Relaxed structures from a DFT study of Se on Si's site in Si (Fd-3m)

They can include metastable forms, forms that only their symmetry keeps from distorting, and reference structures, such as a clean host or a free molecule. Many lattices were held, and may come from another functional. Learned potentials proposed many of the starting structures, and made any amorphous part.

A supercell with the defect (1 Se and 215 Si atoms, charge +2), relaxed in r2SCAN:
216
Lattice="16.3327 0 0 0 0 16.3327 0 -16.3327 0" pbc="T T T"
Si 6.124 -15.651 0.68
Si 11.566 -15.653 0.684
Si 0.683 -15.65 0.687
Si 3.405 -12.927 0.682
Si 8.846 -12.929 0.682
Si 14.291 -12.928 0.683
Si 0.682 -10.209 0.68
Si 6.125 -10.207 0.681
Si 11.567 -10.208 0.682
Si 3.403 -7.487 0.682
Si 8.845 -7.488 0.682
Si 14.288 -7.487 0.682
Si 0.68 -4.766 0.684
Si 6.125 -4.766 0.682
Si 11.565 -4.768 0.684
Si 3.405 -2.042 0.683
Si 8.846 -2.045 0.682
Si 14.288 -2.045 0.688
Si 4.767 -14.289 2.04
Si 10.206 -14.29 2.042
Si 15.653 -14.288 2.041
Si 2.044 -11.566 2.04
Si 7.487 -11.567 2.041
Si 12.929 -11.567 2.041
Si 4.766 -8.846 2.041
Si 10.207 -8.847 2.042
Si 15.653 -8.847 2.042
Si 2.043 -6.126 2.042
Si 7.486 -6.126 2.042
Si 12.929 -6.127 2.042
Si 4.766 -3.404 2.042
Si 10.206 -3.404 2.042
Si 15.652 -3.406 2.042
Si 2.045 -0.68 2.041
Si 7.486 -0.679 2.042
Si 12.927 -0.68 2.042
Si 3.406 -15.652 3.399
Si 8.848 -15.651 3.403
Si 14.289 -15.65 3.396
Si 0.681 -12.927 3.399
Si 6.126 -12.929 3.401
Si 11.566 -12.928 3.401
Si 3.404 -10.206 3.401
Si 8.846 -10.207 3.402
Si 14.289 -10.209 3.404
Si 0.682 -7.485 3.403
Si 6.125 -7.487 3.402
Si 11.567 -7.488 3.402
Si 3.405 -4.767 3.401
Si 8.845 -4.766 3.402
Si 14.291 -4.767 3.401
Si 0.683 -2.044 3.396
Si 6.124 -2.044 3.403
Si 11.566 -2.042 3.401
Si 15.653 -0.68 4.748
Si 2.051 -14.282 4.753
Si 7.488 -14.289 4.761
Si 12.93 -14.29 4.757
Si 4.768 -11.565 4.76
Si 10.208 -11.567 4.762
Si 15.658 -11.568 4.762
Si 2.044 -8.845 4.761
Si 7.487 -8.846 4.762
Si 12.929 -8.847 4.762
Si 4.765 -6.125 4.762
Si 10.206 -6.127 4.761
Si 15.649 -6.125 4.763
Si 2.042 -3.402 4.757
Si 7.486 -3.403 4.762
Si 12.923 -3.41 4.756
Si 4.765 -0.675 4.762
Si 10.207 -0.684 4.763
Si 0.682 -15.651 6.099
Si 6.129 -15.652 6.122
Si 11.564 -15.64 6.12
Si 3.407 -12.926 6.12
Si 8.845 -12.927 6.122
Si 14.279 -12.925 6.12
Si 0.681 -10.204 6.122
Si 6.126 -10.206 6.123
Si 11.566 -10.206 6.122
Si 3.405 -7.488 6.122
Si 8.846 -7.487 6.124
Si 14.291 -7.489 6.123
Si 0.692 -4.768 6.12
Si 6.127 -4.767 6.122
Si 11.566 -4.767 6.122
Si 3.408 -2.054 6.12
Si 8.844 -2.042 6.123
Si 14.291 -2.042 6.102
Si 4.774 -14.282 7.476
Si 10.202 -14.29 7.485
Si 15.688 -14.271 7.466
Si 2.051 -11.559 7.476
Si 7.487 -11.566 7.484
Si 12.93 -11.562 7.485
Si 4.767 -8.845 7.484
Si 10.206 -8.847 7.484
Si 15.653 -8.846 7.482
Si 2.042 -6.13 7.485
Si 7.486 -6.126 7.484
Si 12.923 -6.133 7.478
Si 4.771 -3.402 7.485
Si 10.2 -3.41 7.478
Si 15.621 -3.42 7.468
Si 7.486 -0.68 7.482
Si 12.912 -0.712 7.468
Si 2.061 -0.645 7.466
Si 3.428 -15.651 8.845
Si 8.84 -15.65 8.844
Si 14.206 -15.563 8.757
Si 0.682 -12.904 8.845
Si 6.129 -12.927 8.846
Si 11.564 -12.925 8.835
Si 3.406 -10.204 8.847
Si 8.848 -10.208 8.846
Si 14.289 -10.201 8.844
Si 0.683 -7.492 8.844
Si 6.124 -7.485 8.846
Si 11.566 -7.489 8.847
Si 3.408 -4.768 8.835
Si 8.844 -4.766 8.847
Si 14.291 -4.787 8.848
Si 0.77 -2.127 8.758
Si 6.131 -2.044 8.844
Si 11.545 -2.042 8.848
Si 2.061 -14.271 10.173
Si 7.486 -14.288 10.207
Si 12.912 -14.273 10.239
Si 4.765 -11.568 10.203
Si 10.207 -11.568 10.211
Si 15.653 -11.553 10.207
Si 2.045 -8.846 10.207
Si 7.486 -8.847 10.207
Si 12.927 -8.847 10.208
Si 4.764 -6.125 10.211
Si 10.206 -6.126 10.204
Si 15.652 -6.141 10.208
Si 2.06 -3.421 10.239
Si 7.486 -3.406 10.208
Si 12.91 -3.422 10.177
Si 4.78 -0.68 10.207
Si 10.192 -0.681 10.208
Se 15.648 -0.684 10.212
Si 11.546 -15.653 11.569
Si 6.131 -15.65 11.572
Si 3.408 -12.925 11.581
Si 8.844 -12.928 11.569
Si 14.291 -12.907 11.569
Si 0.683 -10.201 11.572
Si 6.124 -10.209 11.572
Si 11.566 -10.206 11.569
Si 3.405 -7.489 11.569
Si 8.846 -7.487 11.572
Si 14.288 -7.493 11.573
Si 0.68 -4.788 11.569
Si 6.127 -4.767 11.57
Si 11.562 -4.771 11.583
Si 3.426 -2.042 11.569
Si 8.839 -2.045 11.573
Si 0.77 -15.563 11.654
Si 14.2 -2.133 11.661
Si 4.771 -14.29 12.93
Si 10.2 -14.284 12.937
Si 15.621 -14.273 12.948
Si 2.042 -11.562 12.93
Si 7.486 -11.567 12.931
Si 12.923 -11.561 12.937
Si 4.766 -8.847 12.931
Si 10.206 -8.847 12.931
Si 15.652 -8.847 12.933
Si 2.049 -6.133 12.938
Si 7.485 -6.127 12.931
Si 12.929 -6.132 12.931
Si 4.772 -3.41 12.937
Si 10.2 -3.404 12.931
Si 15.683 -3.423 12.95
Si 2.06 -0.712 12.948
Si 7.486 -0.68 12.933
Si 12.91 -0.65 12.95
Si 8.844 -15.652 14.294
Si 14.291 -15.653 14.315
Si 3.408 -15.64 14.296
Si 0.692 -12.925 14.296
Si 6.127 -12.928 14.294
Si 11.566 -12.928 14.294
Si 3.405 -10.206 14.294
Si 8.845 -10.208 14.293
Si 14.29 -10.206 14.294
Si 0.68 -7.489 14.294
Si 6.125 -7.488 14.293
Si 11.565 -7.49 14.295
Si 3.405 -4.767 14.294
Si 8.843 -4.768 14.295
Si 14.277 -4.771 14.299
Si 11.561 -2.056 14.299
Si 0.68 -2.042 14.315
Si 6.127 -2.042 14.294
Si 2.042 -14.29 15.658
Si 7.486 -14.29 15.654
Si 12.923 -14.284 15.66
Si 4.765 -11.567 15.653
Si 10.206 -11.567 15.655
Si 15.649 -11.568 15.653
Si 2.043 -8.847 15.654
Si 7.486 -8.847 15.653
Si 12.929 -8.847 15.654
Si 4.766 -6.127 15.655
Si 10.206 -6.127 15.654
Si 15.656 -6.126 15.654
Si 2.049 -3.41 15.66
Si 7.485 -3.404 15.654
Si 12.929 -3.404 15.66
Si 4.764 -0.684 15.653
Si 10.206 -0.676 15.654
Si 15.652 -0.681 15.669
